Relaxed structures from a DFT study of N at the Σ13 (31-40)[0001] symmetric tilt grain boundary in hcp Ru

They can include metastable forms and reference structures, such as a clean host or a free molecule. Learned potentials proposed many of the starting structures, and made any amorphous part.

A periodic cell (1 N and 143 Ru atoms), relaxed in r2SCAN with the first 24 atoms held:
144
Lattice="8.5247 0 0 4.2623 9.7498 0 0 0 23.9904" pbc="T T T"
Ru 3.197 2.252 0.565
Ru 7.459 2.252 0.565
Ru 5.328 8.077 0.669
Ru 9.591 8.077 0.669
Ru 7.459 9.561 0.87
Ru 11.722 9.561 0.87
Ru 5.328 5.434 0.982
Ru 9.591 5.434 0.982
Ru 3.197 6.902 1.822
Ru 7.459 6.902 1.822
Ru 5.328 2.799 1.96
Ru 9.591 2.799 1.96
Ru 5.328 7.674 22.031
Ru 9.591 7.674 22.031
Ru 3.197 2.027 22.169
Ru 7.459 2.027 22.169
Ru 1.066 0.559 23.008
Ru 5.328 0.559 23.008
Ru 3.197 4.686 23.12
Ru 7.459 4.686 23.12
Ru 5.328 3.202 23.321
Ru 9.591 3.202 23.321
Ru 3.197 7.127 23.426
Ru 7.459 7.127 23.426
Ru 3.196 4.312 2.226
Ru 7.458 4.312 2.227
Ru 1.065 0.188 2.489
Ru 5.326 0.189 2.488
Ru 3.195 1.636 3.047
Ru 7.459 1.635 3.046
Ru 5.327 7.284 3.242
Ru 9.588 7.282 3.244
Ru 7.458 8.789 3.586
Ru 11.719 8.789 3.583
Ru 5.325 4.679 3.755
Ru 9.588 4.681 3.756
Ru 7.458 6.149 4.332
Ru 3.194 6.151 4.328
Ru 1.063 2.042 4.543
Ru 5.323 2.045 4.538
Ru 3.19 3.549 4.876
Ru 7.461 3.549 4.879
Ru 5.326 9.184 5.086
Ru 9.588 9.182 5.088
Ru 3.193 0.916 5.634
Ru 7.454 0.917 5.632
Ru 9.584 6.547 5.831
Ru 5.326 6.552 5.83
Ru 7.452 8.061 6.197
Ru 11.72 8.058 6.192
Ru 5.327 3.938 6.385
Ru 9.589 3.925 6.422
Ru 3.189 5.421 6.925
Ru 7.45 5.415 6.931
Ru 1.062 1.302 7.153
Ru 5.322 1.307 7.152
Ru 3.189 2.803 7.486
Ru 7.451 2.803 7.476
Ru 5.326 8.478 7.712
Ru 9.584 8.462 7.688
Ru 3.193 0.194 8.277
Ru 7.455 0.188 8.267
Ru 5.326 5.808 8.42
Ru 9.577 5.797 8.445
Ru 7.461 7.317 8.777
Ru 11.714 7.323 8.77
Ru 5.314 3.216 8.971
Ru 9.559 3.206 8.988
Ru 7.471 4.649 9.548
Ru 3.199 4.674 9.469
Ru 1.064 0.523 9.825
Ru 5.313 0.566 9.796
Ru 3.127 2.124 10.12
Ru 7.473 2.053 10.091
Ru 5.335 7.678 10.179
Ru 9.586 7.695 10.176
Ru 7.475 9.163 11.022
Ru 11.728 9.159 11.007
Ru 9.653 4.82 11.159
Ru 5.308 5.059 11.154
Ru 3.167 6.525 11.311
Ru 7.469 6.512 11.339
Ru 5.371 2.617 11.422
N 2.113 3.202 11.818
Ru 9.587 7.495 12.548
Ru 3.244 1.655 12.646
Ru 7.465 1.655 12.594
Ru 5.298 7.462 12.555
Ru 1.067 0.147 12.83
Ru 5.353 0.194 12.854
Ru 7.41 4.328 12.966
Ru 3.214 4.364 13.053
Ru 9.587 2.857 13.586
Ru 5.353 2.841 13.816
Ru 7.466 6.96 13.949
Ru 3.19 6.93 13.96
Ru 5.357 5.441 14.231
Ru 9.574 5.448 14.236
Ru 7.465 9.556 14.461
Ru 11.728 9.556 14.476
Ru 5.339 8.117 15.019
Ru 9.596 8.109 15.032
Ru 3.204 2.459 15.208
Ru 7.486 2.456 15.178
Ru 1.073 0.971 15.501
Ru 5.332 0.959 15.562
Ru 3.198 5.052 15.737
Ru 7.462 5.057 15.736
Ru 9.595 3.575 16.235
Ru 5.338 3.582 16.304
Ru 7.462 7.698 16.52
Ru 11.727 7.7 16.512
Ru 9.593 6.185 16.848
Ru 5.33 6.19 16.853
Ru 3.191 0.56 17.05
Ru 7.473 0.565 17.048
Ru 5.33 8.827 17.601
Ru 9.594 8.825 17.607
Ru 3.195 3.189 17.793
Ru 7.471 3.19 17.787
Ru 1.069 1.683 18.15
Ru 5.333 1.682 18.16
Ru 3.2 5.801 18.366
Ru 7.464 5.801 18.361
Ru 5.332 4.317 18.903
Ru 9.594 4.315 18.89
Ru 7.462 8.432 19.121
Ru 11.725 8.433 19.122
Ru 5.33 6.932 19.454
Ru 9.592 6.929 19.454
Ru 3.198 1.28 19.659
Ru 7.464 1.281 19.658
Ru 5.33 9.56 20.237
Ru 9.593 9.56 20.241
Ru 3.199 3.918 20.402
Ru 7.463 3.918 20.399
Ru 1.067 2.414 20.742
Ru 5.33 2.414 20.747
Ru 3.198 6.513 20.944
Ru 7.462 6.514 20.945
Ru 5.33 5.065 21.501
Ru 9.591 5.064 21.497
Ru 7.46 9.19 21.769
Ru 11.723 9.19 21.77

A slab (1 N and 143 Ru atoms, net moment 1.6 μB), relaxed in r2SCAN with the first 24 atoms held:
144
Lattice="8.5247 0 0 4.2623 9.7498 0 0 0 35.93" pbc="T T F"
Ru 5.33 7.684 16.009
Ru 9.592 7.684 16.009
Ru 3.198 2.045 16.14
Ru 7.461 2.045 16.14
Ru 1.067 0.569 16.972
Ru 5.33 0.569 16.972
Ru 3.198 4.705 17.089
Ru 7.461 4.705 17.089
Ru 5.33 3.214 17.297
Ru 9.592 3.214 17.297
Ru 3.198 7.139 17.406
Ru 7.461 7.139 17.406
Ru 3.198 2.265 18.526
Ru 7.461 2.265 18.526
Ru 5.33 8.091 18.634
Ru 9.592 8.091 18.634
Ru 7.461 9.581 18.842
Ru 11.723 9.581 18.842
Ru 5.33 5.447 18.957
Ru 9.592 5.447 18.957
Ru 3.198 6.922 19.791
Ru 7.461 6.922 19.791
Ru 5.33 2.812 19.922
Ru 9.592 2.812 19.922
Ru 5.33 7.522 6.499
Ru 9.588 7.523 6.499
Ru 3.197 1.688 6.699
Ru 7.46 1.689 6.699
Ru 1.067 0.051 7.06
Ru 5.329 0.051 7.06
Ru 3.198 4.259 7.246
Ru 7.46 4.259 7.247
Ru 5.329 2.834 7.648
Ru 9.591 2.835 7.649
Ru 3.197 6.954 7.86
Ru 7.458 6.952 7.863
Ru 5.329 5.445 8.272
Ru 9.592 5.445 8.272
Ru 7.46 9.543 8.494
Ru 11.722 9.543 8.494
Ru 5.328 8.073 8.981
Ru 9.591 8.073 8.981
Ru 3.198 2.462 9.141
Ru 7.46 2.462 9.141
Ru 1.067 0.969 9.569
Ru 5.329 0.969 9.569
Ru 3.198 5.079 9.763
Ru 7.461 5.079 9.763
Ru 5.329 3.585 10.224
Ru 9.591 3.586 10.224
Ru 7.46 7.689 10.482
Ru 11.723 7.688 10.481
Ru 5.33 6.186 10.864
Ru 9.591 6.186 10.864
Ru 3.198 0.563 11.078
Ru 7.46 0.563 11.078
Ru 5.328 8.827 11.577
Ru 9.591 8.827 11.578
Ru 3.198 3.193 11.772
Ru 7.46 3.193 11.771
Ru 1.067 1.683 12.152
Ru 5.329 1.683 12.152
Ru 3.198 5.811 12.367
Ru 7.46 5.81 12.367
Ru 5.328 4.323 12.872
Ru 9.591 4.323 12.872
Ru 7.46 8.441 13.09
Ru 11.722 8.441 13.09
Ru 5.329 6.936 13.441
Ru 9.592 6.936 13.441
Ru 3.198 1.294 13.648
Ru 7.46 1.294 13.648
Ru 5.329 9.572 14.221
Ru 9.591 9.572 14.221
Ru 3.198 3.932 14.377
Ru 7.46 3.932 14.377
Ru 1.067 2.425 14.729
Ru 5.33 2.425 14.729
Ru 3.198 6.528 14.93
Ru 7.46 6.528 14.93
Ru 5.329 5.077 15.48
Ru 9.592 5.077 15.48
Ru 7.46 9.2 15.752
Ru 11.723 9.199 15.752
Ru 3.198 4.327 20.183
Ru 7.461 4.328 20.183
Ru 1.067 0.204 20.453
Ru 5.329 0.206 20.452
Ru 3.198 1.655 21.001
Ru 7.46 1.656 21
Ru 5.329 7.301 21.203
Ru 9.592 7.297 21.204
Ru 7.461 8.808 21.559
Ru 11.721 8.809 21.555
Ru 5.329 4.697 21.711
Ru 9.592 4.696 21.72
Ru 3.197 6.165 22.283
Ru 7.461 6.166 22.282
Ru 1.067 2.063 22.489
Ru 5.329 2.063 22.49
Ru 3.194 3.567 22.844
Ru 7.464 3.566 22.843
Ru 5.329 9.199 23.057
Ru 9.59 9.198 23.059
Ru 3.193 0.937 23.558
Ru 7.464 0.936 23.555
Ru 5.331 6.564 23.776
Ru 9.593 6.559 23.769
Ru 7.459 8.069 24.157
Ru 11.721 8.07 24.157
Ru 9.595 3.943 24.388
Ru 5.326 3.955 24.355
Ru 3.196 5.438 24.854
Ru 7.463 5.438 24.853
Ru 1.067 1.315 25.08
Ru 5.327 1.309 25.054
Ru 3.191 2.815 25.467
Ru 7.464 2.816 25.461
Ru 9.591 8.448 25.713
Ru 5.331 8.472 25.718
Ru 3.201 0.206 26.158
Ru 7.457 0.207 26.153
Ru 5.329 5.84 26.349
Ru 9.58 5.836 26.394
Ru 3.209 7.329 26.777
Ru 7.459 7.311 26.793
Ru 5.329 3.208 26.944
Ru 9.592 3.208 27.004
Ru 3.217 4.657 27.43
Ru 7.444 4.659 27.383
Ru 5.326 0.559 27.649
Ru 1.07 0.583 27.659
Ru 3.235 2.063 28.041
Ru 7.414 2.063 28.03
Ru 5.323 7.738 28.282
Ru 9.606 7.72 28.254
Ru 11.711 9.178 28.647
Ru 7.46 9.147 28.663
Ru 5.333 4.934 28.868
Ru 9.587 5.045 28.926
Ru 3.237 6.59 29.219
Ru 7.431 6.574 29.308
Ru 5.324 2.603 29.417
N 8.531 5.531 30.318

A slab (1 N and 144 Ru atoms, net moment 1.3 μB), relaxed in r2SCAN with the first 24 atoms held:
145
Lattice="8.5247 0 0 4.2623 9.7498 0 0 0 35.93" pbc="T T F"
Ru 5.33 7.684 16.009
Ru 9.592 7.684 16.009
Ru 3.198 2.045 16.14
Ru 7.461 2.045 16.14
Ru 1.067 0.569 16.972
Ru 5.33 0.569 16.972
Ru 3.198 4.705 17.089
Ru 7.461 4.705 17.089
Ru 5.33 3.214 17.297
Ru 9.592 3.214 17.297
Ru 3.198 7.139 17.406
Ru 7.461 7.139 17.406
Ru 3.198 2.265 18.526
Ru 7.461 2.265 18.526
Ru 5.33 8.091 18.634
Ru 9.592 8.091 18.634
Ru 7.461 9.581 18.842
Ru 11.723 9.581 18.842
Ru 5.33 5.447 18.957
Ru 9.592 5.447 18.957
Ru 3.198 6.922 19.791
Ru 7.461 6.922 19.791
Ru 5.33 2.812 19.922
Ru 9.592 2.812 19.922
Ru 5.328 7.523 6.499
Ru 9.591 7.523 6.499
Ru 3.197 1.689 6.699
Ru 7.46 1.689 6.699
Ru 1.067 0.051 7.059
Ru 5.329 0.051 7.059
Ru 3.198 4.259 7.246
Ru 7.46 4.259 7.246
Ru 5.329 2.835 7.648
Ru 9.591 2.835 7.648
Ru 3.196 6.953 7.861
Ru 7.459 6.953 7.861
Ru 5.329 5.445 8.272
Ru 9.592 5.445 8.272
Ru 7.46 9.543 8.493
Ru 11.722 9.543 8.493
Ru 5.329 8.073 8.981
Ru 9.591 8.073 8.981
Ru 3.198 2.462 9.141
Ru 7.46 2.462 9.141
Ru 1.067 0.969 9.569
Ru 5.329 0.969 9.569
Ru 3.198 5.079 9.763
Ru 7.461 5.079 9.763
Ru 5.329 3.585 10.223
Ru 9.591 3.585 10.223
Ru 7.46 7.689 10.482
Ru 11.723 7.689 10.482
Ru 5.329 6.186 10.864
Ru 9.592 6.186 10.864
Ru 3.198 0.563 11.078
Ru 7.46 0.563 11.078
Ru 5.329 8.827 11.577
Ru 9.591 8.827 11.577
Ru 3.198 3.193 11.771
Ru 7.46 3.193 11.771
Ru 1.067 1.683 12.152
Ru 5.329 1.683 12.152
Ru 3.198 5.81 12.367
Ru 7.46 5.81 12.367
Ru 5.329 4.322 12.872
Ru 9.591 4.323 12.872
Ru 7.46 8.441 13.09
Ru 11.722 8.441 13.09
Ru 5.329 6.936 13.441
Ru 9.592 6.936 13.44
Ru 3.198 1.294 13.648
Ru 7.46 1.294 13.648
Ru 5.329 9.572 14.221
Ru 9.591 9.572 14.221
Ru 3.198 3.932 14.377
Ru 7.46 3.932 14.377
Ru 1.067 2.425 14.729
Ru 5.33 2.425 14.729
Ru 3.198 6.528 14.93
Ru 7.46 6.528 14.93
Ru 5.329 5.077 15.479
Ru 9.592 5.077 15.479
Ru 7.46 9.199 15.753
Ru 11.723 9.199 15.752
Ru 3.198 4.326 20.177
Ru 7.46 4.326 20.177
Ru 1.067 0.205 20.454
Ru 5.329 0.205 20.454
Ru 3.199 1.657 21.001
Ru 7.459 1.657 21.001
Ru 5.33 7.3 21.202
Ru 9.592 7.303 21.201
Ru 7.46 8.808 21.558
Ru 11.722 8.807 21.558
Ru 5.329 4.699 21.71
Ru 9.591 4.7 21.707
Ru 3.197 6.171 22.284
Ru 7.461 6.171 22.284
Ru 1.067 2.062 22.488
Ru 5.329 2.067 22.49
Ru 3.196 3.57 22.843
Ru 7.461 3.569 22.843
Ru 5.328 9.198 23.062
Ru 9.591 9.199 23.058
Ru 3.198 0.938 23.56
Ru 7.46 0.938 23.56
Ru 5.329 6.559 23.781
Ru 9.591 6.561 23.786
Ru 7.457 8.069 24.158
Ru 11.725 8.069 24.158
Ru 5.328 3.958 24.355
Ru 9.59 3.959 24.363
Ru 3.2 5.442 24.859
Ru 7.457 5.442 24.859
Ru 1.067 1.311 25.06
Ru 5.329 1.318 25.072
Ru 3.201 2.817 25.447
Ru 7.457 2.817 25.448
Ru 5.328 8.451 25.72
Ru 9.591 8.462 25.691
Ru 3.199 0.203 26.165
Ru 7.459 0.203 26.165
Ru 9.591 5.842 26.344
Ru 5.329 5.851 26.374
Ru 7.458 7.348 26.802
Ru 11.724 7.348 26.803
Ru 9.591 3.17 26.929
Ru 5.328 3.216 26.952
Ru 3.188 4.668 27.434
Ru 7.467 4.668 27.434
Ru 1.066 0.571 27.647
Ru 5.329 0.566 27.663
Ru 3.202 2.078 28.062
Ru 7.452 2.078 28.062
Ru 5.329 7.673 28.316
Ru 9.591 7.76 28.294
Ru 7.424 9.171 28.676
Ru 11.757 9.171 28.677
Ru 5.329 4.951 28.876
Ru 9.591 4.881 28.951
Ru 3.116 6.554 29.256
Ru 7.541 6.555 29.257
Ru 9.591 2.612 29.429
Ru 5.327 2.67 29.436
N 9.588 6.563 29.934

A slab (1 N and 143 Ru atoms, net moment 2.8 μB), relaxed in r2SCAN with the first 24 atoms held:
144
Lattice="8.5247 0 0 4.2623 9.7498 0 0 0 35.93" pbc="T T F"
Ru 5.33 7.684 16.009
Ru 9.592 7.684 16.009
Ru 3.198 2.045 16.14
Ru 7.461 2.045 16.14
Ru 1.067 0.569 16.972
Ru 5.33 0.569 16.972
Ru 3.198 4.705 17.089
Ru 7.461 4.705 17.089
Ru 5.33 3.214 17.297
Ru 9.592 3.214 17.297
Ru 3.198 7.139 17.406
Ru 7.461 7.139 17.406
Ru 3.198 2.265 18.526
Ru 7.461 2.265 18.526
Ru 5.33 8.091 18.634
Ru 9.592 8.091 18.634
Ru 7.461 9.581 18.842
Ru 11.723 9.581 18.842
Ru 5.33 5.447 18.957
Ru 9.592 5.447 18.957
Ru 3.198 6.922 19.791
Ru 7.461 6.922 19.791
Ru 5.33 2.812 19.922
Ru 9.592 2.812 19.922
Ru 5.328 7.521 6.499
Ru 9.59 7.522 6.499
Ru 3.197 1.688 6.7
Ru 7.46 1.688 6.7
Ru 1.067 0.05 7.06
Ru 5.329 0.05 7.06
Ru 3.198 4.258 7.247
Ru 7.46 4.258 7.247
Ru 5.329 2.834 7.649
Ru 9.591 2.834 7.649
Ru 3.196 6.952 7.862
Ru 7.459 6.952 7.862
Ru 5.329 5.444 8.272
Ru 9.592 5.444 8.272
Ru 7.46 9.542 8.494
Ru 11.722 9.542 8.494
Ru 5.329 8.072 8.981
Ru 9.591 8.072 8.981
Ru 3.198 2.461 9.141
Ru 7.46 2.461 9.141
Ru 1.067 0.968 9.569
Ru 5.329 0.968 9.569
Ru 3.198 5.078 9.764
Ru 7.461 5.078 9.764
Ru 5.329 3.584 10.224
Ru 9.591 3.584 10.224
Ru 7.46 7.688 10.482
Ru 11.723 7.688 10.482
Ru 5.33 6.185 10.864
Ru 9.592 6.185 10.864
Ru 3.198 0.562 11.078
Ru 7.46 0.562 11.078
Ru 5.329 8.826 11.578
Ru 9.591 8.826 11.578
Ru 3.198 3.193 11.772
Ru 7.46 3.193 11.772
Ru 1.067 1.682 12.152
Ru 5.329 1.683 12.152
Ru 3.198 5.81 12.367
Ru 7.46 5.81 12.367
Ru 5.329 4.322 12.872
Ru 9.591 4.322 12.873
Ru 7.46 8.441 13.09
Ru 11.722 8.44 13.09
Ru 5.329 6.936 13.441
Ru 9.592 6.936 13.441
Ru 3.198 1.293 13.648
Ru 7.46 1.293 13.648
Ru 5.329 9.572 14.221
Ru 9.591 9.572 14.221
Ru 3.198 3.932 14.377
Ru 7.46 3.932 14.377
Ru 1.067 2.424 14.729
Ru 5.33 2.424 14.73
Ru 3.198 6.527 14.931
Ru 7.46 6.527 14.931
Ru 5.33 5.077 15.48
Ru 9.592 5.077 15.48
Ru 7.461 9.199 15.752
Ru 11.723 9.199 15.752
Ru 3.198 4.327 20.181
Ru 7.461 4.327 20.181
Ru 1.067 0.205 20.452
Ru 5.329 0.206 20.453
Ru 3.197 1.655 21.001
Ru 7.461 1.655 21
Ru 5.328 7.302 21.203
Ru 9.592 7.298 21.201
Ru 7.461 8.808 21.552
Ru 11.721 8.809 21.553
Ru 5.328 4.695 21.712
Ru 9.591 4.697 21.718
Ru 3.197 6.165 22.284
Ru 7.46 6.169 22.283
Ru 1.065 2.063 22.492
Ru 5.332 2.063 22.489
Ru 3.196 3.565 22.848
Ru 7.464 3.568 22.845
Ru 5.329 9.199 23.052
Ru 9.591 9.198 23.06
Ru 3.195 0.938 23.564
Ru 7.463 0.936 23.562
Ru 5.326 6.561 23.778
Ru 9.589 6.559 23.764
Ru 7.457 8.068 24.156
Ru 11.725 8.068 24.156
Ru 9.598 3.94 24.389
Ru 5.335 3.957 24.356
Ru 7.457 5.444 24.843
Ru 3.186 5.438 24.86
Ru 1.069 1.321 25.085
Ru 5.326 1.311 25.055
Ru 3.211 2.81 25.452
Ru 7.458 2.816 25.466
Ru 5.328 8.471 25.708
Ru 9.598 8.453 25.704
Ru 7.451 0.213 26.143
Ru 3.21 0.209 26.152
Ru 5.332 5.837 26.349
Ru 9.576 5.852 26.37
Ru 3.203 7.31 26.796
Ru 7.453 7.332 26.794
Ru 5.333 3.196 26.967
Ru 9.583 3.199 26.993
Ru 3.211 4.706 27.434
Ru 7.433 4.685 27.407
Ru 1.053 0.551 27.644
Ru 5.333 0.555 27.647
Ru 7.414 2.041 28.043
Ru 3.219 2.028 28.11
Ru 5.34 7.729 28.27
Ru 9.595 7.68 28.287
N 2.114 3.509 28.74
Ru 7.477 9.152 28.653
Ru 11.726 9.151 28.656
Ru 9.515 5.09 28.85
Ru 5.363 4.943 28.898
Ru 3.278 6.63 29.265
Ru 7.423 6.593 29.271
Ru 5.411 2.628 29.437

A slab (1 N and 144 Ru atoms, net moment 2 μB), relaxed in r2SCAN with the first 24 atoms held:
145
Lattice="8.5247 0 0 4.2623 9.7498 0 0 0 35.93" pbc="T T F"
Ru 5.33 7.684 16.009
Ru 9.592 7.684 16.009
Ru 3.198 2.045 16.14
Ru 7.461 2.045 16.14
Ru 1.067 0.569 16.972
Ru 5.33 0.569 16.972
Ru 3.198 4.705 17.089
Ru 7.461 4.705 17.089
Ru 5.33 3.214 17.297
Ru 9.592 3.214 17.297
Ru 3.198 7.139 17.406
Ru 7.461 7.139 17.406
Ru 3.198 2.265 18.526
Ru 7.461 2.265 18.526
Ru 5.33 8.091 18.634
Ru 9.592 8.091 18.634
Ru 7.461 9.581 18.842
Ru 11.723 9.581 18.842
Ru 5.33 5.447 18.957
Ru 9.592 5.447 18.957
Ru 3.198 6.922 19.791
Ru 7.461 6.922 19.791
Ru 5.33 2.812 19.922
Ru 9.592 2.812 19.922
N 8.438 3.11 6.062
Ru 5.337 7.499 6.504
Ru 9.593 7.48 6.494
Ru 3.251 1.673 6.69
Ru 7.329 1.697 6.699
Ru 5.312 0 7.028
Ru 1.105 0.013 7.065
Ru 3.211 4.274 7.248
Ru 7.442 4.305 7.21
Ru 9.614 2.818 7.583
Ru 5.294 2.856 7.678
Ru 7.463 6.942 7.868
Ru 3.195 6.96 7.86
Ru 5.315 5.466 8.275
Ru 9.617 5.463 8.296
Ru 7.47 9.543 8.504
Ru 11.721 9.546 8.472
Ru 5.331 8.078 8.983
Ru 9.594 8.069 8.977
Ru 3.205 2.457 9.152
Ru 7.451 2.469 9.153
Ru 1.052 0.979 9.549
Ru 5.326 0.963 9.567
Ru 3.205 5.077 9.774
Ru 7.466 5.074 9.762
Ru 5.325 3.586 10.234
Ru 9.579 3.582 10.201
Ru 7.459 7.687 10.485
Ru 11.726 7.687 10.489
Ru 5.333 6.184 10.868
Ru 9.595 6.183 10.865
Ru 3.194 0.564 11.074
Ru 7.46 0.567 11.065
Ru 5.329 8.827 11.576
Ru 9.592 8.829 11.576
Ru 3.193 3.193 11.768
Ru 7.459 3.192 11.767
Ru 1.069 1.68 12.149
Ru 5.328 1.683 12.148
Ru 3.198 5.812 12.368
Ru 7.462 5.81 12.374
Ru 5.33 4.322 12.876
Ru 9.59 4.323 12.874
Ru 7.46 8.442 13.09
Ru 11.723 8.441 13.089
Ru 5.33 6.937 13.44
Ru 9.591 6.937 13.44
Ru 3.197 1.295 13.648
Ru 7.461 1.293 13.645
Ru 5.329 9.573 14.222
Ru 9.591 9.571 14.22
Ru 3.198 3.931 14.378
Ru 7.459 3.932 14.379
Ru 1.066 2.425 14.727
Ru 5.329 2.425 14.728
Ru 3.198 6.529 14.93
Ru 7.46 6.528 14.928
Ru 5.329 5.077 15.48
Ru 9.593 5.076 15.475
Ru 7.462 9.199 15.754
Ru 11.723 9.199 15.753
Ru 3.198 4.326 20.178
Ru 7.46 4.327 20.178
Ru 1.067 0.204 20.453
Ru 5.329 0.205 20.453
Ru 3.198 1.655 21.001
Ru 7.46 1.656 21.001
Ru 5.33 7.302 21.201
Ru 9.592 7.302 21.202
Ru 7.46 8.809 21.555
Ru 11.722 8.809 21.554
Ru 5.329 4.699 21.71
Ru 9.591 4.699 21.709
Ru 3.198 6.171 22.283
Ru 7.46 6.171 22.283
Ru 1.067 2.064 22.491
Ru 5.329 2.064 22.491
Ru 3.198 3.568 22.841
Ru 7.46 3.568 22.841
Ru 5.329 9.2 23.059
Ru 9.591 9.2 23.059
Ru 3.198 0.938 23.565
Ru 7.46 0.938 23.565
Ru 5.329 6.56 23.779
Ru 9.592 6.56 23.78
Ru 7.46 8.07 24.16
Ru 11.723 8.07 24.16
Ru 5.329 3.954 24.354
Ru 9.591 3.954 24.354
Ru 3.198 5.44 24.853
Ru 7.46 5.44 24.853
Ru 1.067 1.313 25.067
Ru 5.33 1.313 25.067
Ru 3.198 2.816 25.449
Ru 7.46 2.816 25.449
Ru 5.329 8.462 25.708
Ru 9.591 8.462 25.708
Ru 3.198 0.206 26.168
Ru 7.461 0.206 26.168
Ru 5.329 5.846 26.363
Ru 9.591 5.846 26.363
Ru 7.46 7.339 26.79
Ru 11.723 7.339 26.79
Ru 5.329 3.2 26.95
Ru 9.591 3.2 26.95
Ru 3.197 4.67 27.437
Ru 7.46 4.67 27.437
Ru 1.067 0.573 27.659
Ru 5.329 0.573 27.659
Ru 3.196 2.08 28.07
Ru 7.459 2.08 28.07
Ru 5.329 7.712 28.283
Ru 9.591 7.712 28.283
Ru 7.46 9.136 28.685
Ru 11.722 9.136 28.685
Ru 5.329 4.928 28.872
Ru 9.591 4.928 28.872
Ru 3.197 6.566 29.232
Ru 7.46 6.565 29.232
Ru 5.328 2.65 29.432
Ru 9.591 2.65 29.432

A slab (1 N and 144 Ru atoms, net moment 2.6 μB), relaxed in r2SCAN with the first 24 atoms held:
145
Lattice="8.5247 0 0 4.2623 9.7498 0 0 0 35.93" pbc="T T F"
Ru 5.33 7.684 16.009
Ru 9.592 7.684 16.009
Ru 3.198 2.045 16.14
Ru 7.461 2.045 16.14
Ru 1.067 0.569 16.972
Ru 5.33 0.569 16.972
Ru 3.198 4.705 17.089
Ru 7.461 4.705 17.089
Ru 5.33 3.214 17.297
Ru 9.592 3.214 17.297
Ru 3.198 7.139 17.406
Ru 7.461 7.139 17.406
Ru 3.198 2.265 18.526
Ru 7.461 2.265 18.526
Ru 5.33 8.091 18.634
Ru 9.592 8.091 18.634
Ru 7.461 9.581 18.842
Ru 11.723 9.581 18.842
Ru 5.33 5.447 18.957
Ru 9.592 5.447 18.957
Ru 3.198 6.922 19.791
Ru 7.461 6.922 19.791
Ru 5.33 2.812 19.922
Ru 9.592 2.812 19.922
Ru 5.328 7.523 6.499
Ru 9.591 7.522 6.499
Ru 3.197 1.688 6.7
Ru 7.46 1.688 6.7
Ru 1.067 0.05 7.06
Ru 5.329 0.05 7.06
Ru 3.198 4.258 7.247
Ru 7.46 4.258 7.247
Ru 5.329 2.834 7.649
Ru 9.591 2.834 7.649
Ru 3.196 6.953 7.862
Ru 7.459 6.953 7.862
Ru 5.329 5.445 8.272
Ru 9.592 5.445 8.272
Ru 7.46 9.543 8.494
Ru 11.722 9.543 8.494
Ru 5.329 8.072 8.981
Ru 9.591 8.072 8.981
Ru 3.198 2.462 9.141
Ru 7.46 2.462 9.141
Ru 1.067 0.969 9.569
Ru 5.329 0.969 9.569
Ru 3.198 5.079 9.764
Ru 7.461 5.079 9.763
Ru 5.329 3.585 10.224
Ru 9.591 3.585 10.224
Ru 7.46 7.689 10.482
Ru 11.723 7.689 10.482
Ru 5.329 6.185 10.864
Ru 9.592 6.185 10.864
Ru 3.198 0.563 11.078
Ru 7.46 0.563 11.078
Ru 5.329 8.827 11.578
Ru 9.591 8.827 11.578
Ru 3.198 3.193 11.772
Ru 7.46 3.193 11.772
Ru 1.067 1.683 12.152
Ru 5.329 1.683 12.152
Ru 3.198 5.81 12.367
Ru 7.46 5.81 12.367
Ru 5.328 4.322 12.873
Ru 9.591 4.322 12.873
Ru 7.46 8.441 13.09
Ru 11.722 8.441 13.09
Ru 5.329 6.936 13.441
Ru 9.592 6.936 13.441
Ru 3.198 1.294 13.648
Ru 7.46 1.294 13.648
Ru 5.329 9.572 14.221
Ru 9.591 9.572 14.221
Ru 3.198 3.932 14.377
Ru 7.46 3.932 14.377
Ru 1.067 2.425 14.729
Ru 5.33 2.425 14.73
Ru 3.198 6.528 14.93
Ru 7.46 6.527 14.93
Ru 5.329 5.077 15.479
Ru 9.592 5.077 15.479
Ru 7.46 9.199 15.753
Ru 11.723 9.199 15.752
Ru 3.198 4.325 20.184
Ru 7.461 4.326 20.181
Ru 1.067 0.204 20.453
Ru 5.33 0.204 20.454
Ru 3.199 1.654 21.001
Ru 7.461 1.653 21
Ru 5.33 7.301 21.202
Ru 9.591 7.3 21.203
Ru 7.459 8.809 21.554
Ru 11.722 8.808 21.553
Ru 5.329 4.699 21.709
Ru 9.592 4.697 21.712
Ru 3.197 6.169 22.281
Ru 7.461 6.167 22.279
Ru 1.067 2.062 22.491
Ru 5.328 2.058 22.49
Ru 3.198 3.567 22.84
Ru 7.46 3.568 22.841
Ru 5.328 9.199 23.059
Ru 9.594 9.197 23.06
Ru 3.198 0.936 23.571
Ru 7.462 0.935 23.566
Ru 5.329 6.557 23.774
Ru 9.591 6.559 23.778
Ru 7.456 8.07 24.164
Ru 11.723 8.067 24.162
Ru 5.328 3.953 24.355
Ru 9.589 3.953 24.357
Ru 3.197 5.438 24.852
Ru 7.46 5.44 24.855
Ru 1.074 1.306 25.076
Ru 5.333 1.312 25.066
Ru 7.458 2.817 25.441
Ru 3.189 2.816 25.467
Ru 5.329 8.46 25.713
Ru 9.583 8.456 25.705
Ru 3.211 0.194 26.14
Ru 7.462 0.199 26.163
Ru 5.329 5.845 26.359
Ru 9.595 5.838 26.37
Ru 7.461 7.337 26.786
Ru 11.717 7.339 26.783
Ru 5.334 3.217 26.939
Ru 9.577 3.209 26.956
Ru 3.196 4.67 27.432
Ru 7.465 4.67 27.435
Ru 5.343 0.549 27.653
Ru 1.065 0.569 27.657
Ru 7.422 2.083 28.046
Ru 3.238 2.115 28.077
Ru 5.319 7.676 28.277
Ru 9.58 7.706 28.291
Ru 11.698 9.11 28.685
Ru 7.422 9.11 28.785
Ru 5.337 4.941 28.875
Ru 9.594 4.925 28.897
Ru 3.21 6.562 29.231
Ru 7.479 6.568 29.235
N 2.182 1.005 29.359
Ru 9.474 2.578 29.445
Ru 5.41 2.682 29.448
